Relaxed structures from a DFT study of the reaction AsH3(g) + H* → AsH2* + H2(g) (exchange with a surface group; the two bonds swap partners) at a surface Ge atom next to Si on H-covered Si(001)-2×1

They can include metastable forms and reference structures, such as a clean host or a free molecule. Learned potentials proposed many of the starting structures, and made any amorphous part.

A slab (AsGeH51Si111), relaxed in r2SCAN+rVV10 with the first 64 atoms held:
164
Lattice="15.3748 0 0 0 15.3748 0 0 0 27.5" pbc="T T F"
H 1.922 0.789 6
H 5.766 0.789 6
H 9.609 0.789 6
H 13.453 0.789 6
H 1.922 3.055 6
H 5.766 3.055 6
H 9.609 3.055 6
H 13.453 3.055 6
H 1.922 4.633 6
H 5.766 4.633 6
H 9.609 4.633 6
H 13.453 4.633 6
H 1.922 6.899 6
H 5.766 6.899 6
H 9.609 6.899 6
H 13.453 6.899 6
H 1.922 8.476 6
H 5.766 8.476 6
H 9.609 8.476 6
H 13.453 8.476 6
H 1.922 10.742 6
H 5.766 10.742 6
H 9.609 10.742 6
H 13.453 10.742 6
H 1.922 12.32 6
H 5.766 12.32 6
H 9.609 12.32 6
H 13.453 12.32 6
H 1.922 14.586 6
H 5.766 14.586 6
H 9.609 14.586 6
H 13.453 14.586 6
Si 1.922 1.922 6.968
Si 5.766 1.922 6.968
Si 9.609 1.922 6.968
Si 13.453 1.922 6.968
Si 1.922 5.766 6.968
Si 5.766 5.766 6.968
Si 9.609 5.766 6.968
Si 13.453 5.766 6.968
Si 1.922 9.609 6.968
Si 5.766 9.609 6.968
Si 9.609 9.609 6.968
Si 13.453 9.609 6.968
Si 1.922 13.453 6.968
Si 5.766 13.453 6.968
Si 9.609 13.453 6.968
Si 13.453 13.453 6.968
Si 0 1.922 8.327
Si 3.844 1.922 8.327
Si 7.687 1.922 8.327
Si 11.531 1.922 8.327
Si 0 5.766 8.327
Si 3.844 5.766 8.327
Si 7.687 5.766 8.327
Si 11.531 5.766 8.327
Si 0 9.609 8.327
Si 3.844 9.609 8.327
Si 7.687 9.609 8.327
Si 11.531 9.609 8.327
Si 0 13.453 8.327
Si 3.844 13.453 8.327
Si 7.687 13.453 8.327
Si 11.531 13.453 8.327
Si 3.877 0 9.684
Si 7.654 0 9.684
Si 11.564 -0.001 9.683
Si 15.343 0 9.683
Si 3.876 3.843 9.684
Si 7.655 3.844 9.685
Si 11.564 3.843 9.683
Si 15.343 3.843 9.683
Si 3.878 7.687 9.685
Si 7.654 7.687 9.685
Si 11.562 7.688 9.685
Si 15.342 7.688 9.683
Si 3.876 11.531 9.684
Si 7.655 11.531 9.685
Si 11.564 11.531 9.684
Si 15.343 11.531 9.684
Si 1.922 -0.001 10.957
Si 9.609 -0.001 10.956
Si 1.922 3.843 10.958
Si 9.611 3.844 10.959
Si 1.922 7.688 10.958
Si 9.607 7.688 10.961
Si 1.922 11.531 10.959
Si 9.61 11.531 10.959
Si 5.765 0.001 11.126
Si 5.765 3.842 11.125
Si 13.454 3.843 11.123
Si 5.766 7.686 11.129
Si 13.452 7.689 11.124
Si 5.765 11.532 11.126
Si 13.454 11.532 11.125
Si 13.453 15.373 11.123
Si 1.922 1.921 12.273
Si 9.61 1.92 12.272
Si 1.921 5.766 12.273
Si 9.608 5.765 12.277
Si 1.922 9.609 12.274
Si 9.608 9.61 12.278
Si 1.922 13.453 12.274
Si 9.609 13.454 12.273
Si 5.764 1.922 12.53
Si 13.453 1.919 12.522
Si 5.762 5.762 12.53
Si 13.453 5.766 12.521
Si 5.763 9.611 12.528
Si 13.453 9.611 12.526
Si 5.765 13.454 12.528
Si 13.453 13.453 12.527
Si 0.107 1.919 13.764
Si 3.732 1.923 13.77
Si 7.797 1.916 13.767
Si 11.425 1.918 13.763
Si 7.794 5.745 13.765
Si 0.106 5.767 13.763
Si 3.732 5.764 13.77
Si 11.427 5.766 13.765
Si 0.109 9.609 13.767
Si 3.733 9.609 13.769
Si 7.793 9.63 13.766
Si 11.424 9.612 13.769
Si 0.109 13.453 13.767
Si 3.734 13.454 13.769
Si 7.797 13.459 13.766
Si 11.422 13.454 13.767
Si 0.717 0 14.987
Si 3.125 0.001 14.989
Si 8.407 0 14.989
Si 10.815 0 14.987
Si 0.707 3.843 14.98
Si 3.112 3.843 14.985
Si 8.419 3.832 14.98
Si 10.824 3.841 14.981
Si 0.716 7.687 14.986
Si 3.124 7.686 14.988
Ge 8.402 7.687 15.025
Si 10.848 7.687 14.994
Si 0.717 11.531 14.987
Si 3.125 11.531 14.988
Si 8.404 11.543 14.989
Si 10.813 11.534 14.989
H 0.18 0.001 16.38
H 3.661 0.002 16.383
H 7.87 0.001 16.382
H 11.352 0.002 16.38
H 0.172 3.843 16.374
H 3.627 3.843 16.384
H 7.911 3.836 16.382
H 11.355 3.84 16.376
H 0.179 7.686 16.38
H 3.66 7.685 16.383
H 11.395 7.686 16.383
H 0.181 11.531 16.38
H 3.66 11.531 16.382
H 7.867 11.54 16.382
H 11.348 11.536 16.382
H 7.849 7.685 16.458
H 5.756 2.695 17.65
H 5.701 4.867 17.665
As 6.107 3.784 18.647
H 4.714 3.745 19.249

A slab (AsGeH51Si111), relaxed in r2SCAN+rVV10 with the first 64 atoms held:
164
Lattice="15.3748 0 0 0 15.3748 0 0 0 27.5" pbc="T T F"
H 1.922 0.789 6
H 5.766 0.789 6
H 9.609 0.789 6
H 13.453 0.789 6
H 1.922 3.055 6
H 5.766 3.055 6
H 9.609 3.055 6
H 13.453 3.055 6
H 1.922 4.633 6
H 5.766 4.633 6
H 9.609 4.633 6
H 13.453 4.633 6
H 1.922 6.899 6
H 5.766 6.899 6
H 9.609 6.899 6
H 13.453 6.899 6
H 1.922 8.476 6
H 5.766 8.476 6
H 9.609 8.476 6
H 13.453 8.476 6
H 1.922 10.742 6
H 5.766 10.742 6
H 9.609 10.742 6
H 13.453 10.742 6
H 1.922 12.32 6
H 5.766 12.32 6
H 9.609 12.32 6
H 13.453 12.32 6
H 1.922 14.586 6
H 5.766 14.586 6
H 9.609 14.586 6
H 13.453 14.586 6
Si 1.922 1.922 6.968
Si 5.766 1.922 6.968
Si 9.609 1.922 6.968
Si 13.453 1.922 6.968
Si 1.922 5.766 6.968
Si 5.766 5.766 6.968
Si 9.609 5.766 6.968
Si 13.453 5.766 6.968
Si 1.922 9.609 6.968
Si 5.766 9.609 6.968
Si 9.609 9.609 6.968
Si 13.453 9.609 6.968
Si 1.922 13.453 6.968
Si 5.766 13.453 6.968
Si 9.609 13.453 6.968
Si 13.453 13.453 6.968
Si 0 1.922 8.327
Si 3.844 1.922 8.327
Si 7.687 1.922 8.327
Si 11.531 1.922 8.327
Si 0 5.766 8.327
Si 3.844 5.766 8.327
Si 7.687 5.766 8.327
Si 11.531 5.766 8.327
Si 0 9.609 8.327
Si 3.844 9.609 8.327
Si 7.687 9.609 8.327
Si 11.531 9.609 8.327
Si 0 13.453 8.327
Si 3.844 13.453 8.327
Si 7.687 13.453 8.327
Si 11.531 13.453 8.327
Si 3.876 0 9.683
Si 7.654 0 9.684
Si 11.565 -0.001 9.682
Si 15.342 0 9.683
Si 3.877 3.844 9.685
Si 7.655 3.844 9.686
Si 11.563 3.844 9.684
Si 15.343 3.844 9.683
Si 3.878 7.687 9.686
Si 7.654 7.687 9.686
Si 11.561 7.687 9.686
Si 15.342 7.687 9.684
Si 3.877 11.531 9.683
Si 7.655 11.531 9.684
Si 11.565 11.532 9.682
Si 15.343 11.532 9.683
Si 1.922 -0.001 10.957
Si 9.61 -0.001 10.955
Si 1.922 3.844 10.959
Si 9.61 3.846 10.961
Si 1.922 7.686 10.959
Si 9.606 7.686 10.964
Si 1.922 11.531 10.957
Si 9.612 11.532 10.956
Si 5.764 0 11.125
Si 5.765 3.844 11.128
Si 13.453 3.842 11.122
Si 5.766 7.685 11.131
Si 13.451 7.688 11.124
Si 5.765 11.532 11.125
Si 13.454 11.533 11.122
Si 13.453 15.373 11.123
Si 1.921 1.921 12.272
Si 9.611 1.92 12.27
Si 1.923 5.765 12.277
Si 9.604 5.764 12.284
Si 1.922 9.609 12.273
Si 9.61 9.612 12.274
Si 1.922 13.453 12.273
Si 9.61 13.454 12.272
Si 5.764 1.922 12.528
Si 13.453 1.919 12.522
Si 5.763 5.762 12.537
Si 13.452 5.764 12.522
Si 5.763 9.611 12.527
Si 13.454 9.613 12.523
Si 5.765 13.454 12.527
Si 13.453 13.453 12.526
Si 0.107 1.919 13.763
Si 3.732 1.92 13.767
Si 7.799 1.914 13.762
Si 11.424 1.919 13.763
Si 7.792 5.746 13.782
Si 0.105 5.766 13.764
Si 3.732 5.764 13.778
Si 11.426 5.764 13.768
Si 0.108 9.611 13.765
Si 3.732 9.61 13.768
Si 7.796 9.633 13.759
Si 11.426 9.614 13.765
Si 0.109 13.453 13.766
Si 3.734 13.453 13.768
Si 7.797 13.459 13.765
Si 11.422 13.453 13.766
Si 0.716 0 14.986
Si 3.124 -0.001 14.988
Si 8.407 0 14.986
Si 10.815 0 14.985
Si 0.706 3.842 14.981
Si 3.111 3.838 14.986
Si 8.415 3.824 14.987
Si 10.821 3.839 14.985
Si 0.711 7.688 14.984
Si 3.118 7.69 14.988
Ge 8.409 7.698 15.025
Si 10.854 7.69 14.99
Si 0.716 11.531 14.986
Si 3.125 11.531 14.987
Si 8.405 11.543 14.986
Si 10.813 11.534 14.987
H 0.179 0 16.379
H 3.659 0.001 16.381
H 7.87 0.002 16.379
H 11.352 0.001 16.379
H 0.171 3.84 16.375
H 3.627 3.824 16.387
H 7.895 3.795 16.386
H 11.355 3.836 16.379
H 0.175 7.688 16.378
H 3.644 7.699 16.385
H 11.4 7.692 16.379
H 0.18 11.53 16.379
H 3.66 11.531 16.381
H 7.867 11.538 16.379
H 11.349 11.536 16.381
H 5.84 5.713 16.495
H 7.866 7.724 16.459
As 5.823 5.345 17.969
H 7.223 5.898 18.166
H 5.199 6.68 18.337

A slab (AsGeH51Si111), relaxed in r2SCAN+rVV10 with the first 64 atoms held:
164
Lattice="15.3748 0 0 0 15.3748 0 0 0 27.5" pbc="T T F"
H 1.922 0.789 6
H 5.766 0.789 6
H 9.609 0.789 6
H 13.453 0.789 6
H 1.922 3.055 6
H 5.766 3.055 6
H 9.609 3.055 6
H 13.453 3.055 6
H 1.922 4.633 6
H 5.766 4.633 6
H 9.609 4.633 6
H 13.453 4.633 6
H 1.922 6.899 6
H 5.766 6.899 6
H 9.609 6.899 6
H 13.453 6.899 6
H 1.922 8.476 6
H 5.766 8.476 6
H 9.609 8.476 6
H 13.453 8.476 6
H 1.922 10.742 6
H 5.766 10.742 6
H 9.609 10.742 6
H 13.453 10.742 6
H 1.922 12.32 6
H 5.766 12.32 6
H 9.609 12.32 6
H 13.453 12.32 6
H 1.922 14.586 6
H 5.766 14.586 6
H 9.609 14.586 6
H 13.453 14.586 6
Si 1.922 1.922 6.968
Si 5.766 1.922 6.968
Si 9.609 1.922 6.968
Si 13.453 1.922 6.968
Si 1.922 5.766 6.968
Si 5.766 5.766 6.968
Si 9.609 5.766 6.968
Si 13.453 5.766 6.968
Si 1.922 9.609 6.968
Si 5.766 9.609 6.968
Si 9.609 9.609 6.968
Si 13.453 9.609 6.968
Si 1.922 13.453 6.968
Si 5.766 13.453 6.968
Si 9.609 13.453 6.968
Si 13.453 13.453 6.968
Si 0 1.922 8.327
Si 3.844 1.922 8.327
Si 7.687 1.922 8.327
Si 11.531 1.922 8.327
Si 0 5.766 8.327
Si 3.844 5.766 8.327
Si 7.687 5.766 8.327
Si 11.531 5.766 8.327
Si 0 9.609 8.327
Si 3.844 9.609 8.327
Si 7.687 9.609 8.327
Si 11.531 9.609 8.327
Si 0 13.453 8.327
Si 3.844 13.453 8.327
Si 7.687 13.453 8.327
Si 11.531 13.453 8.327
Si 3.876 0 9.683
Si 7.654 0 9.683
Si 11.565 0 9.683
Si 15.342 0 9.684
Si 3.876 3.844 9.684
Si 7.656 3.844 9.685
Si 11.564 3.844 9.684
Si 15.342 3.844 9.684
Si 3.877 7.687 9.685
Si 7.655 7.687 9.685
Si 11.562 7.687 9.686
Si 15.341 7.687 9.685
Si 3.876 11.532 9.683
Si 7.655 11.531 9.684
Si 11.565 11.532 9.683
Si 15.343 11.531 9.683
Si 1.922 0 10.958
Si 9.61 -0.001 10.954
Si 1.922 3.844 10.958
Si 9.611 3.846 10.96
Si 1.921 7.687 10.958
Si 9.607 7.685 10.964
Si 1.922 11.531 10.958
Si 9.611 11.532 10.957
Si 5.764 0 11.124
Si 13.454 -0.001 11.125
Si 5.765 3.843 11.125
Si 13.453 3.844 11.125
Si 5.767 7.687 11.128
Si 13.451 7.687 11.128
Si 5.764 11.533 11.124
Si 13.454 11.532 11.124
Si 1.922 1.922 12.274
Si 9.61 1.92 12.269
Si 1.921 5.765 12.274
Si 9.608 5.764 12.284
Si 1.921 9.609 12.274
Si 9.609 9.611 12.274
Si 1.922 13.453 12.274
Si 9.61 13.454 12.272
Si 5.764 1.921 12.525
Si 13.454 1.921 12.525
Si 5.764 5.763 12.53
Si 13.451 5.764 12.529
Si 5.762 9.612 12.525
Si 13.453 9.611 12.526
Si 5.765 13.454 12.526
Si 13.453 13.453 12.527
Si 0.109 1.922 13.767
Si 3.734 1.922 13.768
Si 7.797 1.915 13.76
Si 11.422 1.919 13.761
Si 7.793 5.745 13.773
Si 0.109 5.765 13.768
Si 3.733 5.765 13.769
Si 11.424 5.762 13.778
Si 0.109 9.609 13.767
Si 3.733 9.609 13.768
Si 7.793 9.633 13.759
Si 11.423 9.613 13.766
Si 0.109 13.453 13.767
Si 3.734 13.453 13.767
Si 7.797 13.459 13.764
Si 11.422 13.453 13.766
Si 0.717 0 14.987
Si 3.126 0 14.987
Si 8.407 0.001 14.985
Si 10.814 0.001 14.985
Si 0.717 3.843 14.988
Si 3.125 3.843 14.988
Si 8.404 3.826 14.988
Si 10.815 3.833 14.991
Si 0.717 7.687 14.987
Si 3.126 7.688 14.988
Ge 8.398 7.695 15.024
Si 10.846 7.692 14.997
Si 0.717 11.531 14.987
Si 3.125 11.531 14.987
Si 8.403 11.543 14.986
Si 10.812 11.534 14.987
H 0.182 0 16.38
H 3.661 0 16.381
H 7.869 0.003 16.378
H 11.351 0.004 16.378
H 0.181 3.842 16.381
H 3.661 3.843 16.382
H 7.854 3.811 16.377
H 11.36 3.816 16.38
H 0.181 7.687 16.381
H 3.661 7.688 16.381
H 11.395 7.705 16.385
H 0.181 11.531 16.381
H 3.661 11.532 16.381
H 7.866 11.538 16.379
H 11.348 11.535 16.381
H 7.837 7.711 16.453
H 9.785 5.768 17.445
As 9.021 5.554 18.739
H 9.489 4.113 18.82
H 10.207 6.029 19.56

A slab (AsGeH49Si111), relaxed in r2SCAN+rVV10 with the first 64 atoms held:
162
Lattice="15.3748 0 0 0 15.3748 0 0 0 27.5" pbc="T T F"
H 1.922 0.789 6
H 5.766 0.789 6
H 9.609 0.789 6
H 13.453 0.789 6
H 1.922 3.055 6
H 5.766 3.055 6
H 9.609 3.055 6
H 13.453 3.055 6
H 1.922 4.633 6
H 5.766 4.633 6
H 9.609 4.633 6
H 13.453 4.633 6
H 1.922 6.899 6
H 5.766 6.899 6
H 9.609 6.899 6
H 13.453 6.899 6
H 1.922 8.476 6
H 5.766 8.476 6
H 9.609 8.476 6
H 13.453 8.476 6
H 1.922 10.742 6
H 5.766 10.742 6
H 9.609 10.742 6
H 13.453 10.742 6
H 1.922 12.32 6
H 5.766 12.32 6
H 9.609 12.32 6
H 13.453 12.32 6
H 1.922 14.586 6
H 5.766 14.586 6
H 9.609 14.586 6
H 13.453 14.586 6
Si 1.922 1.922 6.968
Si 5.766 1.922 6.968
Si 9.609 1.922 6.968
Si 13.453 1.922 6.968
Si 1.922 5.766 6.968
Si 5.766 5.766 6.968
Si 9.609 5.766 6.968
Si 13.453 5.766 6.968
Si 1.922 9.609 6.968
Si 5.766 9.609 6.968
Si 9.609 9.609 6.968
Si 13.453 9.609 6.968
Si 1.922 13.453 6.968
Si 5.766 13.453 6.968
Si 9.609 13.453 6.968
Si 13.453 13.453 6.968
Si 0 1.922 8.327
Si 3.844 1.922 8.327
Si 7.687 1.922 8.327
Si 11.531 1.922 8.327
Si 0 5.766 8.327
Si 3.844 5.766 8.327
Si 7.687 5.766 8.327
Si 11.531 5.766 8.327
Si 0 9.609 8.327
Si 3.844 9.609 8.327
Si 7.687 9.609 8.327
Si 11.531 9.609 8.327
Si 0 13.453 8.327
Si 3.844 13.453 8.327
Si 7.687 13.453 8.327
Si 11.531 13.453 8.327
Si 3.876 0 9.684
Si 7.654 0 9.685
Si 11.564 0.001 9.683
Si 15.341 0 9.684
Si 3.877 3.844 9.682
Si 7.656 3.843 9.685
Si 11.564 3.843 9.682
Si 15.343 3.844 9.684
Si 3.876 7.687 9.686
Si 7.653 7.687 9.685
Si 11.562 7.688 9.685
Si 15.341 7.688 9.685
Si 3.877 11.531 9.683
Si 7.656 11.531 9.686
Si 11.564 11.533 9.683
Si 15.343 11.532 9.684
Si 1.922 -0.001 10.958
Si 9.61 0 10.957
Si 1.923 3.845 10.959
Si 9.612 3.842 10.957
Si 1.921 7.687 10.957
Si 9.607 7.687 10.96
Si 1.922 11.532 10.958
Si 9.612 11.531 10.958
Si 5.765 0.001 11.126
Si 13.453 0 11.125
Si 5.765 3.842 11.124
Si 13.454 3.842 11.124
Si 5.765 7.686 11.128
Si 13.451 7.688 11.127
Si 5.765 11.533 11.125
Si 13.453 11.534 11.123
Si 1.922 1.922 12.272
Si 9.609 1.922 12.274
Si 1.922 5.766 12.275
Si 9.611 5.764 12.272
Si 1.92 9.609 12.274
Si 9.607 9.609 12.276
Si 1.921 13.452 12.275
Si 9.611 13.453 12.272
Si 5.764 1.922 12.527
Si 13.453 1.922 12.526
Si 5.763 5.762 12.528
Si 13.451 5.762 12.525
Si 5.76 9.611 12.527
Si 13.452 9.613 12.524
Si 5.764 13.453 12.526
Si 13.452 13.453 12.526
Si 0.108 1.921 13.765
Si 3.733 1.922 13.767
Si 7.796 1.917 13.766
Si 11.421 1.922 13.768
Si 7.796 5.745 13.757
Si 0.107 5.764 13.765
Si 3.733 5.766 13.771
Si 11.425 5.762 13.769
Si 0.105 9.612 13.763
Si 3.732 9.609 13.77
Si 7.79 9.633 13.759
Si 11.422 9.612 13.768
Si 0.11 13.453 13.767
Si 3.733 13.452 13.767
Si 7.796 13.457 13.764
Si 11.422 13.452 13.766
Si 0.717 0 14.987
Si 3.125 0 14.986
Si 8.405 -0.001 14.986
Si 10.814 0 14.986
Si 0.716 3.843 14.987
Si 3.124 3.843 14.989
Si 8.404 3.834 14.987
Si 10.812 3.841 14.989
Si 0.708 7.688 14.982
Si 3.116 7.688 14.988
Ge 8.394 7.69 15.026
Si 10.844 7.687 14.991
Si 0.717 11.531 14.987
Si 3.125 11.531 14.989
Si 8.402 11.543 14.986
Si 10.811 11.532 14.988
H 0.183 0.001 16.381
H 3.661 -0.001 16.38
H 11.35 0.002 16.379
H 0.181 3.845 16.381
H 3.66 3.843 16.382
H 7.866 3.838 16.38
H 11.347 3.841 16.383
H 0.175 7.687 16.376
H 3.636 7.688 16.387
H 11.383 7.688 16.384
H 0.18 11.531 16.381
H 3.662 11.531 16.382
H 7.862 11.547 16.379
H 11.344 11.531 16.383
H 7.868 15.371 16.379
H 6.104 7.652 16.819
As 7.54 7.543 17.309
H 7.624 9.047 17.508
